Relaxed surfaces of Pr2Au5Zn5 (Cmmm)

Miller indices refer to the conventional cell with roughly a = 5.3 Å, b = 9.5 Å, c = 8.9 Å. A slab's termination, or an adsorbate's site, needn't be the most stable one. Unless it was free, the lattice is the bulk crystal's, which may come from another functional.

A (132) slab (25 Au, 10 Pr and 25 Zn atoms), relaxed in r2SCAN+rVV10 with the first 14 atoms held:
60
Lattice="9.3109 0 0 -0.1182 10.4434 0 0 0 27.1721" pbc="T T F"
Zn 4.774 0.968 12.425
Zn 0.059 6.19 12.425
Au 6.297 2.843 13.515
Zn 2.475 0.259 13.586
Zn 7.131 0.259 13.586
Au 3.25 2.794 13.595
Pr 0.118 2.895 13.602
Au 2.416 5.481 13.586
Zn 7.072 5.481 13.586
Pr 4.715 8.066 13.57
Au 1.583 8.167 13.577
Au 7.846 8.118 13.657
Zn 4.774 4.772 14.747
Zn 0.059 9.993 14.747
Zn 9.161 9.165 8.136
Au 6.094 5.636 8.808
Au 1.571 0.701 8.892
Au 7.764 0.675 8.911
Pr 4.673 0.471 9
Zn 2.675 3.076 9.014
Zn 6.738 3.129 8.977
Au 3.158 5.616 9.006
Au 2.073 8.293 9.007
Zn 6.922 8.32 8.955
Pr -0.066 5.909 9.084
Zn 4.615 7.667 9.946
Zn 0.059 2.31 10.276
Zn 7.015 1.684 11.25
Au 1.543 4.276 11.165
Pr 0.008 9.514 11.245
Zn 2.464 1.684 11.277
Au 7.856 4.223 11.273
Pr 4.72 4.309 11.268
Zn 2.378 6.906 11.288
Au 6.978 6.906 11.261
Au 3.148 9.523 11.348
Au 6.176 9.583 11.261
Au 1.688 1.409 15.849
Au 7.994 1.365 15.909
Pr 4.84 1.484 15.943
Au 7.075 4.039 15.936
Zn 2.47 4.062 15.87
Pr 0.109 6.628 15.871
Au 6.294 6.748 15.874
Zn 2.376 9.247 15.926
Zn 7.087 9.266 15.948
Au 3.278 6.715 15.992
Zn 0.193 3.369 17.01
Zn 4.811 8.451 17.3
Au 2.928 2.671 18.116
Pr 4.873 5.12 18.112
Au 6.412 0.025 18.2
Zn 7.106 2.573 18.198
Au 1.688 5.248 18.18
Zn 7.159 7.821 18.242
Zn 2.396 7.885 18.245
Pr 0.144 10.35 18.168
Au 3.306 10.377 18.197
Au 7.985 5.142 18.407
Zn 0.131 7.192 19.019

A (001) slab (10 Au, 4 Pr and 10 Zn atoms), relaxed in r2SCAN+rVV10 with the first 12 atoms held:
24
Lattice="5.3414 0 0 2.6707 4.7433 0 0 0 31.1886" pbc="T T F"
Au 2.671 1.636 12.207
Au 5.341 3.107 12.207
Pr 0 0 12.297
Au 2.671 0 14.495
Zn 1.335 2.372 14.495
Zn 4.006 2.372 14.495
Pr 0 0 16.693
Au 2.671 1.636 16.783
Au 5.341 3.107 16.783
Zn 2.671 0 18.952
Zn 1.335 2.372 18.952
Zn 4.006 2.372 18.952
Pr 0 0 7.778
Au 2.671 1.599 7.857
Au 5.341 3.144 7.857
Zn 2.671 0 10.046
Zn 1.335 2.372 10.04
Zn 4.006 2.372 10.04
Au 2.671 1.639 21.11
Au 5.341 3.105 21.11
Pr 0 0 21.282
Au 2.671 0 23.414
Zn 1.335 2.372 23.416
Zn 4.006 2.372 23.416

A (130) slab (20 Au, 8 Pr and 20 Zn atoms), relaxed in r2SCAN+rVV10 with the first 20 atoms held:
48
Lattice="8.9134 0 0 0 9.3109 0 0 0 26.4443" pbc="T T F"
Au 2.288 3.013 11.814
Au 6.625 3.013 11.814
Zn 0 4.537 11.862
Zn 4.457 4.537 11.862
Au 2.288 6.061 11.909
Au 6.625 6.061 11.909
Pr 2.198 9.193 11.862
Pr 6.715 9.193 11.862
Au 0 2.18 13.222
Zn 4.457 2.18 13.222
Zn 0 6.835 13.222
Zn 4.457 6.835 13.222
Au 2.288 7.61 14.535
Au 6.625 7.61 14.535
Au 2.288 1.347 14.63
Au 6.625 1.347 14.63
Pr 2.198 4.478 14.583
Pr 6.715 4.478 14.583
Zn 0 9.134 14.583
Zn 4.457 9.134 14.583
Zn 4.457 2.378 8.151
Au 2.205 1.399 9.14
Au 6.708 1.399 9.14
Pr 2.265 4.563 9.236
Pr 6.648 4.563 9.236
Au 2.306 7.758 9.194
Au 6.607 7.758 9.194
Zn 0 9.146 9.244
Zn 4.457 9.142 9.234
Au 0 6.546 10.123
Zn 4.457 6.652 10.263
Zn 0 2.275 10.353
Zn 4.457 2.065 10.669
Zn 4.457 6.694 15.838
Zn 0 2.141 15.855
Au 0 6.691 15.869
Zn 4.457 1.901 16.202
Zn 4.457 4.386 17.136
Au 2.271 2.975 17.242
Au 6.642 2.975 17.242
Zn 0 4.371 17.201
Pr 2.213 9.057 17.287
Pr 6.7 9.057 17.287
Au 2.265 5.909 17.538
Au 6.648 5.909 17.538
Au 0 1.542 18.359
Zn 4.457 6.97 18.386
Zn 0 6.914 18.454

A (112) slab (20 Au, 8 Pr and 20 Zn atoms), relaxed in r2SCAN+rVV10 with the first 20 atoms held:
48
Lattice="5.4434 0 0 -0.2022 12.888 0 0 0 28.3496" pbc="T T F"
Au 0.115 2.322 12.023
Au 2.736 8.848 12.109
Pr 2.823 1.283 13.142
Zn 1.411 4.484 13.12
Au 4.133 4.484 13.12
Pr 0 7.685 13.099
Zn 1.31 10.928 13.12
Zn 4.032 10.928 13.12
Au 0.087 0.119 14.132
Au 2.708 6.646 14.218
Zn 0.101 2.803 14.73
Zn 2.722 9.247 14.73
Au 2.736 11.848 15.242
Au 0.115 5.486 15.328
Au 1.512 1.122 16.339
Zn 4.234 1.122 16.339
Pr 2.823 4.323 16.318
Zn 1.411 7.566 16.339
Zn 4.133 7.566 16.339
Pr 0 10.809 16.361
Au 2.862 0.594 7.959
Zn 2.863 3.193 8.286
Zn -0.024 9.718 8.472
Au -0.089 12.283 8.711
Au 2.807 5.694 8.859
Au 1.195 7.776 9.849
Zn 1.421 1.385 9.913
Pr 0.04 4.695 9.914
Zn 3.991 7.835 9.863
Pr 2.638 11.106 9.923
Zn 4.194 1.381 9.977
Au 2.715 3.443 10.944
Au -0.095 9.979 11.073
Zn 2.674 6.179 11.524
Zn -0.058 12.588 11.485
Au 2.73 9.593 17.342
Au 0.069 3.252 17.469
Zn 0.024 5.879 17.859
Zn 2.697 12.41 18.006
Au 0.152 8.478 18.577
Au 2.93 2.095 18.686
Pr 0.198 0.862 19.363
Zn 1.406 10.7 19.362
Au 4.258 10.855 19.363
Zn 1.584 4.228 19.468
Zn 4.1 4.254 19.529
Pr 2.871 7.4 19.519
Au 0.161 6.165 20.407

A (111) slab (15 Au, 6 Pr and 15 Zn atoms), relaxed in r2SCAN+rVV10 with the first 12 atoms held:
36
Lattice="5.4434 0 0 2.6206 10.0554 0 0 0 27.2393" pbc="T T F"
Au 2.938 2.27 11.906
Au 1.512 4.67 12.253
Zn 4.234 4.67 12.253
Zn 5.545 9.697 12.253
Au 5.53 7.069 12.601
Pr 5.646 1.644 13.299
Au 2.938 6.326 14.024
Zn 2.924 3.592 14.316
Zn 4.234 8.62 14.316
Zn 6.956 8.62 14.316
Au 2.91 0.859 14.608
Pr 5.646 5.541 15.334
Au 5.64 4.424 7.877
Zn 5.672 1.817 8.112
Zn 6.833 6.81 8.239
Au 3.942 6.665 8.378
Au 2.782 9.269 8.523
Pr 2.85 3.814 9.176
Au 5.558 8.561 9.764
Zn 4.29 0.683 10.247
Zn 1.51 0.687 10.259
Zn 5.558 5.76 10.259
Au 5.527 2.988 10.531
Pr 2.819 7.694 11.175
Au 0.294 0.136 15.979
Zn 2.888 7.564 16.347
Zn 1.634 2.515 16.395
Au 4.385 2.577 16.355
Au 2.884 4.939 16.764
Pr 5.642 9.588 17.451
Au 5.757 4.211 18.335
Zn 5.81 1.418 18.442
Zn 4.372 6.543 18.358
Zn 6.931 6.573 18.4
Au 2.919 8.789 18.701
Pr 3.031 3.243 19.205

A (130) slab (20 Au, 8 Pr and 20 Zn atoms), relaxed in r2SCAN+rVV10 with the first 24 atoms held:
48
Lattice="8.9134 0 0 0 9.3109 0 0 0 25.1311" pbc="T T F"
Zn 0 2.121 10.501
Zn 4.457 2.121 10.501
Au 0 6.776 10.501
Zn 4.457 6.776 10.501
Au 2.288 2.895 11.814
Au 6.625 2.895 11.814
Zn 0 4.419 11.862
Zn 4.457 4.419 11.862
Au 2.288 5.943 11.909
Au 6.625 5.943 11.909
Pr 2.198 9.074 11.862
Pr 6.715 9.074 11.862
Au 0 2.062 13.222
Zn 4.457 2.062 13.222
Zn 0 6.717 13.222
Zn 4.457 6.717 13.222
Au 2.288 7.492 14.535
Au 6.625 7.492 14.535
Au 2.288 1.228 14.63
Au 6.625 1.228 14.63
Pr 2.198 4.36 14.583
Pr 6.715 4.36 14.583
Zn 0 9.015 14.583
Zn 4.457 9.015 14.583
Zn 0 6.606 7.921
Zn 4.457 2.376 8.019
Au 0 2.782 8.016
Zn 4.457 6.552 7.978
Au 2.256 7.625 8.873
Au 6.658 7.625 8.873
Au 2.265 1.268 9.066
Au 6.648 1.268 9.066
Pr 2.252 4.487 9.112
Pr 6.661 4.487 9.112
Zn 4.457 9.081 9.32
Zn 0 9.157 9.257
Zn 0 1.861 16.147
Zn 4.457 1.811 16.229
Zn 4.457 6.869 16.192
Au 0 6.917 16.267
Au 2.208 2.835 17.194
Au 6.705 2.835 17.194
Zn 4.457 4.277 17.204
Zn 0 4.39 17.186
Pr 2.202 8.952 17.175
Pr 6.711 8.952 17.175
Au 2.337 5.76 17.258
Au 6.576 5.76 17.258

A (101) slab (25 Au, 10 Pr and 25 Zn atoms), relaxed in r2SCAN+rVV10 with the first 14 atoms held:
60
Lattice="9.4865 0 0 0 10.3913 0 0 0 27.0143" pbc="T T F"
Au 0 4.118 12.362
Zn 4.743 9.314 12.362
Au 1.636 2.156 13.538
Pr 4.743 2.233 13.492
Au 7.85 2.156 13.538
Zn 2.372 4.805 13.507
Zn 7.115 4.805 13.507
Pr 0 7.377 13.523
Au 3.107 7.454 13.476
Au 6.379 7.454 13.476
Zn 2.372 10 13.507
Zn 7.115 10 13.507
Zn 0 0.296 14.653
Au 4.743 5.491 14.653
Au 0 1.533 8.303
Zn 2.413 2.038 8.925
Zn 7.074 2.038 8.925
Au 3.084 4.709 8.913
Au 6.403 4.709 8.913
Zn 2.606 7.239 8.917
Zn 6.881 7.239 8.917
Au 1.63 9.679 8.871
Au 7.856 9.679 8.871
Pr 0 4.548 9.017
Pr 4.743 9.797 9.033
Au 4.743 2.689 9.932
Zn 0 8.01 10.179
Pr 0 0.834 11.213
Au 1.599 6.098 11.183
Pr 4.743 6.057 11.177
Au 7.888 6.098 11.183
Zn 2.455 8.62 11.182
Zn 7.031 8.62 11.182
Au 3.114 0.798 11.264
Au 6.373 0.798 11.264
Zn 2.457 3.45 11.274
Zn 7.029 3.45 11.274
Au 1.605 8.849 15.749
Au 7.882 8.849 15.749
Au 3.141 3.5 15.841
Au 6.345 3.5 15.841
Pr 0 3.621 15.762
Zn 2.392 6.173 15.773
Zn 7.095 6.173 15.773
Pr 4.743 8.731 15.817
Zn 2.28 1.021 15.862
Zn 7.207 1.021 15.862
Au 0 6.826 16.851
Zn 4.743 1.722 17.136
Pr 4.743 5.067 17.962
Zn 2.517 7.59 17.988
Zn 6.969 7.59 17.988
Pr 0 10.263 18.016
Au 1.679 4.985 18.14
Au 7.807 4.985 18.14
Au 3.177 10.167 18.062
Au 6.309 10.167 18.062
Zn 2.306 2.349 18.152
Zn 7.181 2.349 18.152
Zn 0 3.102 18.877

A (132) slab (25 Au, 10 Pr and 25 Zn atoms), relaxed in r2SCAN+rVV10 with the first 24 atoms held:
60
Lattice="9.3109 0 0 -0.1182 10.4434 0 0 0 26.0823" pbc="T T F"
Au 1.583 4.261 11.192
Pr 0 9.484 11.248
Zn 2.416 1.677 11.264
Zn 7.072 1.677 11.264
Au 7.846 4.212 11.273
Pr 4.715 4.313 11.279
Zn 2.357 6.899 11.264
Au 7.013 6.899 11.264
Au 3.132 9.536 11.335
Au 6.179 9.585 11.254
Zn 4.774 0.968 12.425
Zn 0.059 6.19 12.425
Au 6.297 2.843 13.515
Zn 2.475 0.259 13.586
Zn 7.131 0.259 13.586
Au 3.25 2.794 13.595
Pr 0.118 2.895 13.602
Au 2.416 5.481 13.586
Zn 7.072 5.481 13.586
Pr 4.715 8.066 13.57
Au 1.583 8.167 13.577
Au 7.846 8.118 13.657
Zn 4.774 4.772 14.747
Zn 0.059 9.993 14.747
Zn 4.695 3.724 8.144
Zn 9.188 9.106 8.112
Au 6.167 5.731 8.794
Au 1.549 0.626 8.93
Zn 2.449 3.061 8.948
Zn 6.959 3.092 8.939
Zn 6.955 8.299 8.946
Pr 4.662 0.516 8.99
Au 7.776 0.568 8.952
Au 3.144 5.661 8.973
Au 2.1 8.278 8.985
Pr -0.034 5.837 9.063
Zn 0.039 2.449 9.996
Zn 4.626 7.662 9.974
Au 1.682 1.437 15.827
Au 7.986 1.385 15.883
Au 7.072 4.039 15.946
Zn 2.465 4.068 15.886
Pr 0.115 6.705 15.948
Au 6.289 6.748 15.888
Zn 2.375 9.286 15.899
Zn 7.132 9.284 15.941
Pr 4.835 1.487 15.991
Au 3.291 6.698 16
Zn 4.78 8.645 16.946
Zn 0.192 3.376 17.064
Pr 0.257 0.007 18.142
Au 2.909 2.657 18.121
Pr 4.872 5.078 18.084
Zn 7.136 2.557 18.184
Au 1.653 5.321 18.176
Zn 7.35 7.828 18.181
Zn 2.196 7.887 18.162
Au 6.314 10.398 18.24
Au 3.274 10.318 18.26
Au 8.023 5.289 18.375

A (112) slab (20 Au, 8 Pr and 20 Zn atoms), relaxed in r2SCAN+rVV10 with the first 19 atoms held:
48
Lattice="5.4434 0 0 -0.2022 12.888 0 0 0 27.9238" pbc="T T F"
Au 2.736 8.848 11.597
Pr 2.823 1.283 12.63
Zn 1.411 4.484 12.608
Au 4.133 4.484 12.608
Pr 0 7.685 12.587
Zn 1.31 10.928 12.608
Zn 4.032 10.928 12.608
Au 0.087 0.119 13.62
Au 2.708 6.646 13.706
Zn 0.101 2.803 14.218
Zn 2.722 9.247 14.218
Au 2.736 11.848 14.73
Au 0.115 5.486 14.816
Au 1.512 1.122 15.827
Zn 4.234 1.122 15.827
Pr 2.823 4.323 15.806
Zn 1.411 7.566 15.827
Zn 4.133 7.566 15.827
Pr 0 10.809 15.849
Zn 3.106 3.198 7.885
Zn -0.068 9.638 7.981
Au 2.819 5.703 8.345
Au -0.045 12.202 8.366
Zn 1.565 1.303 9.324
Zn 4.17 1.341 9.289
Pr 0.045 4.715 9.429
Au 1.191 7.754 9.358
Zn 3.978 7.85 9.359
Pr 2.661 11.087 9.369
Au 2.689 3.429 10.456
Au -0.063 9.99 10.587
Zn 2.694 6.18 11.022
Zn -0.132 12.637 10.994
Au 0.115 2.329 11.449
Au 2.717 9.598 16.856
Au 0.061 3.252 16.969
Zn 0.028 5.888 17.35
Zn 2.731 12.321 17.334
Au 0.155 8.465 18.049
Au 2.879 2.149 18.161
Zn 1.576 4.274 18.944
Au 4.317 10.808 18.865
Pr 0.124 0.909 18.953
Zn 4.091 4.278 19.009
Pr 2.874 7.414 19.025
Zn 1.42 10.607 18.996
Au 0.153 6.181 19.909
Au 2.556 12.738 19.917

A (121) slab (35 Au, 14 Pr and 35 Zn atoms), relaxed in r2SCAN+rVV10 with the first 30 atoms held:
84
Lattice="10.3913 0 0 4.9001 13.1895 0 0 0 27.0939" pbc="T T F"
Pr 4.387 0.578 11.91
Zn 5.586 3.865 11.899
Zn 10.782 3.865 11.899
Pr 6.786 7.151 11.888
Zn 8.036 10.459 11.899
Zn 13.232 10.459 11.899
Au 2.937 3.314 12.388
Au 5.49 9.952 12.432
Zn 1.077 1.363 12.723
Au 3.527 7.958 12.723
Au 11.956 5.964 13.014
Au 14.508 12.601 13.058
Pr 8.158 2.148 13.536
Zn 4.214 5.456 13.547
Zn 9.409 5.456 13.547
Zn 6.664 12.051 13.547
Zn 11.859 12.051 13.547
Pr 10.66 8.764 13.558
Au 9.21 11.501 14.036
Au 6.863 4.949 14.08
Au 4.9 2.955 14.371
Zn 7.35 9.549 14.371
Au 2.937 0.961 14.662
Au 5.49 7.598 14.706
Zn 0.391 0.453 15.195
Zn 5.586 0.453 15.195
Pr 1.642 3.761 15.206
Zn 2.841 7.048 15.195
Zn 8.036 7.048 15.195
Pr 4.04 10.334 15.183
Zn 2.27 3.198 8.103
Au 0.508 1.238 8.179
Au 3.029 7.796 8.28
Zn 10.877 7.023 8.639
Zn 8.364 0.535 8.662
Pr 9.553 4.018 8.703
Zn 3.092 0.557 8.763
Zn 5.584 7.386 8.766
Pr 12.052 10.597 8.768
Au 5.672 0.131 9.007
Au 8.263 6.814 9.102
Zn 8.707 11.4 9.44
Au 6.111 5.011 9.538
Au 4.385 2.781 9.598
Au 6.897 9.461 9.684
Zn 4.256 9.211 10.111
Pr 2.941 5.515 10.195
Zn 9.409 8.866 10.24
Pr 5.435 12.194 10.238
Zn 6.899 2.286 10.254
Zn 1.795 2.12 10.392
Au 9.547 1.803 10.823
Au 11.932 8.317 10.795
Zn 10.108 6.322 11.076
Au 12.509 12.982 11.107
Au 8.209 4.405 11.414
Au 10.583 10.957 11.397
Au 10.59 6.506 15.662
Au 13.147 13.138 15.721
Zn 8.711 4.578 16.004
Au 11.176 11.159 16.036
Au 9.214 9.148 16.225
Au 6.885 2.564 16.344
Zn 9.424 2.098 16.741
Zn 4.164 2.077 16.757
Pr 5.419 5.352 16.87
Zn 11.886 8.621 16.863
Pr 7.908 11.951 16.874
Zn 6.667 8.33 17.045
Au 4.058 8.161 17.385
Au 1.444 1.465 17.479
Au 2.256 5.995 17.58
Zn 4.678 12.593 17.601
Au 10.539 4.124 18.004
Au 13.166 10.754 18.089
Zn 5.385 10.241 18.285
Pr 6.729 0.269 18.368
Zn 2.814 3.617 18.355
Pr 9.326 6.96 18.374
Zn 7.94 3.937 18.454
Zn 10.496 10.264 18.462
Au 5.438 3.173 18.897
Au 7.918 9.741 18.873
Au 3.808 0.785 18.973

A (110) slab (15 Au, 6 Pr and 15 Zn atoms), relaxed in r2SCAN+rVV10 with the first 12 atoms held:
36
Lattice="5.4434 0 0 0 8.9134 0 0 0 27.9985" pbc="T T F"
Zn 2.924 0 12.434
Pr 0.202 2.198 12.434
Zn 2.924 4.457 12.434
Pr 0.202 6.715 12.434
Au 2.91 2.288 13.959
Au 2.91 6.625 13.959
Zn 1.614 0 14.761
Au 4.335 0 14.761
Zn 1.614 4.457 14.761
Zn 4.335 4.457 14.761
Au 0.317 2.288 15.564
Au 0.317 6.625 15.564
Zn 0.18 0 7.847
Zn 0.637 4.457 7.793
Pr 2.815 2.082 7.878
Pr 2.815 6.832 7.878
Au 0.083 2.317 9.204
Au 0.083 6.597 9.204
Zn 4.187 0 10.086
Zn 4.242 4.457 10.063
Au 1.436 0 10.239
Zn 1.489 4.457 10.271
Au 2.961 2.291 10.9
Au 2.961 6.622 10.9
Zn 0.266 0 17.062
Pr 3.025 2.203 17.081
Zn 0.246 4.457 17.103
Pr 3.025 6.711 17.081
Au 0.297 2.306 18.752
Au 0.297 6.608 18.752
Au 1.798 0 19.214
Zn 4.429 0 19.376
Zn 1.73 4.457 19.366
Zn 4.368 4.457 19.394
Au 3.097 2.31 20.002
Au 3.097 6.603 20.002

A (153) slab (35 Au, 14 Pr and 35 Zn atoms), relaxed in r2SCAN+rVV10 with the first 34 atoms held:
84
Lattice="10.4441 0 0 -1.2605 14.1147 0 0 0 26.0875" pbc="T T F"
Zn 9.992 1.359 11.047
Zn 4.14 8.416 11.047
Zn 9.362 8.416 11.047
Au 6.768 7.635 11.249
Pr 1.528 6.122 11.445
Au 6.783 4.615 11.671
Au 4.087 3.824 11.813
Zn 9.309 3.824 11.813
Zn 3.457 10.882 11.813
Au 1.391 3.034 11.954
Pr 6.646 1.526 12.18
Au 1.406 0.014 12.376
Zn 8.626 6.29 12.578
Zn 2.774 13.347 12.578
Zn 7.996 13.347 12.578
Au 5.402 12.566 12.781
Pr 0.162 11.054 12.977
Au 5.417 9.546 13.203
Zn 3.351 1.698 13.344
Au 2.721 8.756 13.344
Zn 7.943 8.756 13.344
Au 0.025 7.965 13.486
Pr 5.28 6.458 13.712
Au 0.04 4.945 13.908
Zn 2.668 4.164 14.11
Zn 7.89 4.164 14.11
Zn 7.26 11.221 14.11
Au 5.297 3.383 14.313
Pr 0.057 1.87 14.509
Au 5.311 0.363 14.735
Zn 1.985 6.63 14.876
Au 1.355 13.687 14.876
Zn 6.577 13.687 14.876
Au 9.104 12.897 15.018
Au 3.001 13.444 7.794
Zn 0.511 12.6 8.016
Zn 5.723 12.53 8.128
Au 8.279 11.874 8.235
Zn 0.942 5.644 8.344
Pr 3.108 10.428 8.499
Au 8.263 8.887 8.605
Zn 0.298 8.003 8.751
Au 5.527 8.484 8.778
Zn 6.097 1.06 8.943
Au 2.923 7.29 8.912
Pr 8.207 5.826 9.195
Au 2.917 4.288 9.254
Zn -0.291 10.505 9.443
Zn 5.468 3.44 9.536
Zn 0.22 3.56 9.531
Au 8.107 2.72 9.636
Pr 2.962 1.229 9.924
Au 6.97 13.912 10.038
Zn 4.834 5.963 10.264
Au 4.25 12.965 10.291
Zn -1.069 12.88 10.378
Au 1.503 12.241 10.486
Pr 6.752 10.717 10.62
Au 1.509 9.219 10.833
Pr 3.936 11.401 15.267
Au 9.134 9.91 15.421
Zn 7.198 2.035 15.565
Zn 1.286 9.107 15.616
Zn 6.511 9.129 15.579
Au 3.923 8.267 15.837
Pr 9.147 6.784 16.083
Zn 6.55 4.624 16.356
Au 4 5.223 16.365
Zn 0.592 11.577 16.477
Pr 3.639 2.17 16.64
Au 8.957 3.695 16.551
Au 1.261 4.551 16.561
Zn 5.885 6.947 17.004
Au 8.908 0.667 17.083
Zn 5.144 13.79 17.169
Zn -0.059 14.032 17.159
Au 2.621 13.176 17.434
Pr 7.729 11.726 17.479
Zn 0.478 2.317 17.562
Au 2.554 10.257 17.723
Zn 5.106 9.709 17.788
Au -0.12 9.013 17.892
Pr 2.274 7.096 18.041
Au 7.54 8.699 17.978

A (223) slab (30 Au, 12 Pr and 30 Zn atoms), relaxed in r2SCAN+rVV10 with the first 28 atoms held:
72
Lattice="5.4434 0 0 2.4185 22.6442 0 0 0 26.3418" pbc="T T F"
Au 5.328 14.163 11.233
Zn 1.411 5.582 11.444
Au 4.133 5.582 11.444
Zn 5.342 16.904 11.444
Au 5.357 19.646 11.655
Pr 2.823 2.417 11.921
Au 2.708 7.878 12.223
Zn 2.722 10.526 12.36
Zn 3.931 21.848 12.36
Zn 6.653 21.848 12.36
Au 2.736 13.173 12.497
Pr 2.621 18.635 12.8
Au 5.53 1.406 13.066
Zn 5.545 4.147 13.276
Zn 4.032 15.469 13.276
Au 6.754 15.469 13.276
Au 5.559 6.888 13.487
Pr 5.443 12.304 13.753
Au 5.328 17.765 14.055
Zn 1.411 9.091 14.192
Zn 4.133 9.091 14.192
Zn 5.342 20.413 14.192
Au 2.938 0.416 14.329
Pr 2.823 5.878 14.632
Au 2.708 11.293 14.898
Au 1.512 2.712 15.108
Zn 4.234 2.712 15.108
Zn 2.722 14.034 15.108
Zn 2.594 19.933 7.96
Au 2.53 22.548 8.021
Au 1.161 8.271 8.109
Zn 4.048 8.489 8.08
Pr 5.469 5.405 8.429
Au 5.408 10.845 8.635
Zn 5.517 13.454 8.634
Zn 1.549 1.971 8.758
Zn 4.098 1.991 8.796
Au 5.418 16.019 8.837
Au 2.736 4.227 9.237
Pr 5.259 21.545 9.181
Zn 2.759 6.881 9.579
Au 3.838 18.239 9.571
Zn 6.62 18.292 9.592
Au 2.72 9.937 9.752
Pr 2.651 15.256 10.09
Au 2.533 20.608 10.484
Zn 0.136 0.648 10.566
Au 5.583 3.309 10.637
Zn 1.319 11.994 10.577
Zn 4.091 11.964 10.584
Pr 5.443 8.772 10.984
Au 2.745 16.818 15.297
Pr 2.623 22.152 15.551
Au 5.51 4.971 15.908
Zn 5.506 7.646 15.934
Zn 4.005 19.039 15.972
Zn 6.675 18.986 15.983
Au 5.602 10.324 16.292
Pr 5.409 15.716 16.458
Au 4.284 12.745 16.792
Zn 1.408 12.621 16.893
Au 5.319 21.22 16.894
Zn 3.003 1.192 16.952
Au 2.958 3.864 17.33
Pr 2.875 9.312 17.306
Au 2.616 14.873 17.677
Zn 1.591 6.121 17.765
Zn 4.098 6.179 17.8
Au 2.599 20.093 17.824
Zn 2.452 17.449 17.877
Pr 5.669 2.836 18.037
Au 5.606 8.199 18.419

A (312) slab (35 Au, 14 Pr and 35 Zn atoms), relaxed in r2SCAN+rVV10 with the first 34 atoms held:
84
Lattice="10.4441 0 0 -4.6645 13.2746 0 0 0 26.9183" pbc="T T F"
Zn 3.856 1.669 11.297
Zn 1.524 8.307 11.297
Au 1.998 3.536 11.6
Au -0.436 10.217 11.556
Pr 0.51 0.853 12.1
Zn -0.63 4.16 12.111
Zn 4.592 4.16 12.111
Pr -1.771 7.467 12.122
Zn -2.963 10.797 12.111
Au 2.26 10.797 12.111
Au 7.186 4.784 12.623
Au 4.955 11.377 12.667
Zn 7.66 0.013 12.926
Zn 5.327 6.651 12.926
Au 5.7 1.924 13.185
Au 3.469 8.517 13.228
Zn 3.173 2.504 13.74
Au 8.395 2.504 13.74
Pr 1.981 5.834 13.729
Zn 0.841 9.141 13.74
Zn 6.063 9.141 13.74
Pr -0.299 12.449 13.751
Au 0.647 3.084 14.295
Au -1.787 9.766 14.252
Zn -1.313 4.995 14.554
Zn -3.645 11.632 14.554
Au 7.171 6.905 14.814
Au 9.605 0.224 14.857
Zn 1.755 0.848 15.369
Zn 6.977 0.848 15.369
Pr 5.836 4.155 15.38
Au -0.578 7.485 15.369
Zn 4.644 7.485 15.369
Pr 3.453 10.815 15.358
Au 6.092 9.557 7.973
Zn 4.369 11.554 8.229
Zn 6.448 4.884 8.296
Au 4.782 6.956 8.335
Au 7.075 0.118 8.379
Zn 4.668 1.109 8.829
Zn 7.462 7.506 8.926
Zn 2.251 7.563 8.921
Pr 3.416 4.162 8.957
Pr 1.148 10.711 8.968
Au 9.697 0.951 9.218
Au 2.054 1.388 9.323
Au -0.403 8.065 9.282
Zn -2.211 9.923 9.554
Zn 0.031 3.338 9.658
Au 8.587 5.211 9.758
Au -3.973 11.845 9.866
Pr 7.158 2.519 10.404
Au 0.765 5.824 10.502
Pr 4.772 9.155 10.493
Zn -1.53 12.481 10.51
Zn 6.057 5.937 10.565
Zn 3.689 12.408 10.553
Au 1.017 13.063 11.009
Au 3.467 6.354 11.088
Au 4.345 1.446 15.859
Au 2.138 8.031 15.924
Zn 2.589 3.46 16.019
Zn 0.176 9.975 16.148
Au -1.81 11.904 16.356
Au 0.579 5.203 16.632
Pr -0.872 2.539 16.997
Zn 3.259 5.831 17.027
Pr -3.125 9.114 16.986
Au 0.885 12.449 17.028
Zn -1.981 6.012 17.148
Zn -4.326 12.834 17.212
Au 5.77 6.497 17.599
Au 3.548 13.057 17.578
Zn 6.29 1.636 17.841
Zn 4.063 8.463 17.814
Au 4.329 3.559 18.094
Au 7.101 4.063 18.108
Au 2.158 10.219 18.166
Pr 0.587 7.607 18.438
Zn 4.787 10.876 18.405
Pr 2.998 0.786 18.509
Zn 1.772 3.784 18.46
Zn -0.555 10.683 18.536
Au -3.116 11.313 18.99

A (113) slab (25 Au, 10 Pr and 25 Zn atoms), relaxed in r2SCAN+rVV10 with the first 25 atoms held:
60
Lattice="5.4434 0 0 2.4185 16.5654 0 0 0 29.4779" pbc="T T F"
Pr 2.621 9.902 12.137
Au 5.559 0.927 12.544
Zn 2.722 4.796 12.789
Zn 3.931 13.079 12.789
Zn 6.653 13.079 12.789
Au 5.328 8.665 13.033
Pr 5.241 16.256 13.44
Au 2.736 7.312 13.897
Zn 1.411 2.834 14.041
Au 4.133 2.834 14.041
Zn 5.342 11.117 14.041
Au 2.505 14.922 14.185
Pr 5.443 5.979 14.642
Au 5.357 13.569 15.049
Zn 5.545 0.873 15.293
Zn 4.032 9.156 15.293
Zn 6.754 9.156 15.293
Au 2.708 4.742 15.538
Pr 2.621 12.332 15.945
Au 5.559 3.389 16.401
Zn 2.722 7.194 16.545
Au 3.931 15.477 16.545
Zn 6.653 15.477 16.545
Au 5.328 10.999 16.689
Pr 2.823 2.056 17.146
Zn 2.651 12.749 7.995
Au 2.877 0.03 8.212
Au 2.534 15.242 8.718
Zn 2.83 2.506 9.032
Au 3.962 10.68 9.036
Zn 6.677 10.659 9.047
Pr 5.26 13.874 9.658
Au 2.802 4.844 10.09
Zn 1.444 0.373 10.305
Zn 5.312 8.728 10.291
Zn 4.19 0.354 10.369
Au 2.512 12.547 10.609
Pr 5.478 3.67 10.959
Au 5.362 11.241 11.417
Au 1.182 6.687 11.481
Zn 3.991 6.749 11.494
Zn 2.595 15.017 11.514
Au 2.719 2.228 11.686
Au 2.777 9.581 17.684
Zn 1.431 5.229 17.806
Zn 4.136 5.228 17.771
Zn 5.309 13.584 17.887
Au 5.501 0.758 18.066
Pr 5.5 8.381 18.445
Zn 5.511 3.259 18.945
Zn 4.012 11.638 18.891
Au 6.881 11.783 18.903
Au 5.328 15.971 19.057
Au 2.792 7.038 19.239
Pr 2.597 14.632 19.48
Au 5.519 5.769 20.048
Zn 1.556 1.357 20.227
Zn 4.084 1.378 20.27
Pr 2.814 4.443 20.809
Au 5.55 3.14 21.493
